Relaxed structures: SrCuGaN

Films of SrCuGaN with (100) faces were cut to different thicknesses. Each has the bulk's composition, and bare surfaces. Indices refer to the conventional cell of the ordered crystal (P4/nmm). The in-plane lattice was held at the bulk's, and all atoms relaxed.

The (100) surface of SrCuGaN (P4/nmm), 3.7 Å film, relaxed in r2SCAN:
8
Lattice="3.7855 0 0 0 9.5752 0 0 0 14.8734" pbc="T T F"
Sr 1.893 3.716 6.391
Ga 1.893 7.805 6.642
Cu 0 9.194 6.903
N 1.893 6.048 7.018
N 0 3.527 7.856
Cu 1.893 0.382 7.97
Ga 0 1.77 8.231
Sr 0 5.859 8.482

The (100) surface of SrCuGaN (P4/nmm), 3.7 Å film, relaxed in PBEsol:
8
Lattice="3.747 0 0 0 9.5399 0 0 0 14.8734" pbc="T T F"
Sr 1.874 3.699 6.397
Ga 1.874 7.772 6.639
Cu 0 9.173 6.881
N 1.874 6.009 7.016
N 0 3.531 7.857
Cu 1.874 0.367 7.992
Ga 0 1.768 8.234
Sr 0 5.841 8.476

The (100) surface of SrCuGaN (P4/nmm), 7.5 Å film, relaxed in r2SCAN:
16
Lattice="3.7855 0 0 0 9.5752 0 0 0 18.6201" pbc="T T F"
Ga 1.893 7.766 6.386
Sr 1.893 3.665 6.472
N 1.893 6.01 6.746
Cu 0 9.163 6.967
N 0 3.454 8.1
Ga 0 1.626 8.278
Sr 0 6.043 8.393
Cu 1.893 0.064 8.475
Cu 0 9.512 10.145
Sr 1.893 3.532 10.227
Ga 1.893 7.949 10.342
N 1.893 6.121 10.52
Cu 1.893 0.413 11.653
N 0 3.565 11.874
Sr 0 5.91 12.148
Ga 0 1.81 12.234

The (100) surface of SrCuGaN (P4/nmm), 7.5 Å film, relaxed in PBEsol:
16
Lattice="3.747 0 0 0 9.5399 0 0 0 18.6201" pbc="T T F"
Ga 1.874 7.732 6.42
Sr 1.874 3.649 6.49
N 1.874 5.97 6.769
Cu 0 9.129 6.988
N 0 3.459 8.103
Ga 0 1.629 8.293
Sr 0 6.012 8.404
Cu 1.874 0.06 8.482
Cu 0 9.48 10.138
Sr 1.874 3.528 10.216
Ga 1.874 7.911 10.327
N 1.874 6.081 10.517
Cu 1.874 0.411 11.633
N 0 3.57 11.851
Sr 0 5.891 12.131
Ga 0 1.808 12.2

The (100) surface of SrCuGaN (P4/nmm), 11.2 Å film, relaxed in r2SCAN:
24
Lattice="3.7855 0 0 0 9.5752 0 0 0 22.3668" pbc="T T F"
Ga 1.893 7.78 6.395
Sr 1.893 3.658 6.498
N 1.893 6.014 6.666
Cu 0 9.161 7.028
N 0 3.451 8.144
Ga 0 1.622 8.345
Sr 0 6.068 8.374
Cu 1.893 0.045 8.504
Sr 1.893 3.564 10.212
Cu 0 9.521 10.242
N 1.893 6.094 10.345
Ga 1.893 7.923 10.332
Ga 0 1.652 12.035
N 0 3.482 12.021
Cu 1.893 0.055 12.125
Sr 0 6.011 12.155
Cu 0 9.531 13.863
Sr 1.893 3.508 13.993
Ga 1.893 7.953 14.022
N 1.893 6.124 14.222
Cu 1.893 0.414 15.339
N 0 3.561 15.701
Sr 0 5.918 15.869
Ga 0 1.795 15.972

The (100) surface of SrCuGaN (P4/nmm), 11.2 Å film, relaxed in PBEsol:
24
Lattice="3.747 0 0 0 9.5399 0 0 0 22.3668" pbc="T T F"
Ga 1.874 7.744 6.446
Sr 1.874 3.637 6.536
N 1.874 5.972 6.701
Cu 0 9.123 7.079
N 0 3.454 8.168
Ga 0 1.623 8.384
Sr 0 6.036 8.397
Cu 1.874 0.043 8.548
Sr 1.874 3.554 10.22
Ga 1.874 7.877 10.341
Cu 0 9.483 10.265
N 1.874 6.047 10.353
Ga 0 1.662 12.026
N 0 3.493 12.014
Cu 1.874 0.057 12.102
Sr 0 5.986 12.147
Cu 0 9.497 13.819
Sr 1.874 3.504 13.969
Ga 1.874 7.917 13.983
N 1.874 6.086 14.199
Cu 1.874 0.417 15.288
N 0 3.568 15.666
Sr 0 5.903 15.831
Ga 0 1.796 15.921

The (100) surface of SrCuGaN (P4/nmm), 15.0 Å film, relaxed in r2SCAN:
32
Lattice="3.7855 0 0 0 9.5752 0 0 0 26.1135" pbc="T T F"
Ga 1.893 7.765 6.367
Sr 1.893 3.638 6.485
N 1.893 5.999 6.626
Cu 0 9.151 7
N 0 3.44 8.139
Ga 0 1.612 8.335
Sr 0 6.047 8.348
Cu 1.893 0.034 8.478
Sr 1.893 3.544 10.22
Cu 0 9.527 10.243
N 1.893 6.089 10.282
Ga 1.893 7.913 10.288
Cu 1.893 0.007 12.123
Ga 0 1.63 12.074
N 0 3.464 12.051
Sr 0 6.035 12.142
Sr 1.893 3.54 13.971
Ga 1.893 7.945 14.04
Cu 0 9.568 13.991
N 1.893 6.112 14.063
Ga 0 1.662 15.826
N 0 3.486 15.832
Cu 1.893 0.048 15.87
Sr 0 6.031 15.894
Cu 0 9.541 17.635
Sr 1.893 3.528 17.766
Ga 1.893 7.963 17.779
N 1.893 6.135 17.975
Cu 1.893 0.424 19.114
N 0 3.576 19.487
Sr 0 5.937 19.629
Ga 0 1.81 19.746

The (100) surface of SrCuGaN (P4/nmm), 15.0 Å film, relaxed in PBEsol:
32
Lattice="3.747 0 0 0 9.5399 0 0 0 26.1135" pbc="T T F"
Ga 1.874 7.739 6.435
Sr 1.874 3.627 6.54
N 1.874 5.966 6.68
Cu 0 9.118 7.076
N 0 3.448 8.177
Ga 0 1.619 8.396
Sr 0 6.024 8.39
Cu 1.874 0.041 8.549
Sr 1.874 3.536 10.245
N 1.874 6.047 10.308
Ga 1.874 7.873 10.32
Cu 0 9.495 10.288
Cu 1.874 0.006 12.137
Ga 0 1.638 12.09
N 0 3.474 12.059
Sr 0 6.008 12.15
Sr 1.874 3.532 13.964
Ga 1.874 7.902 14.023
Cu 0 9.534 13.976
N 1.874 6.066 14.055
Cu 1.874 0.045 15.826
Ga 0 1.667 15.793
N 0 3.493 15.805
Sr 0 6.004 15.868
Cu 0 9.499 17.565
Sr 1.874 3.516 17.724
Ga 1.874 7.921 17.718
N 1.874 6.092 17.937
Cu 1.874 0.422 19.038
N 0 3.574 19.433
Sr 0 5.912 19.574
Ga 0 1.801 19.679
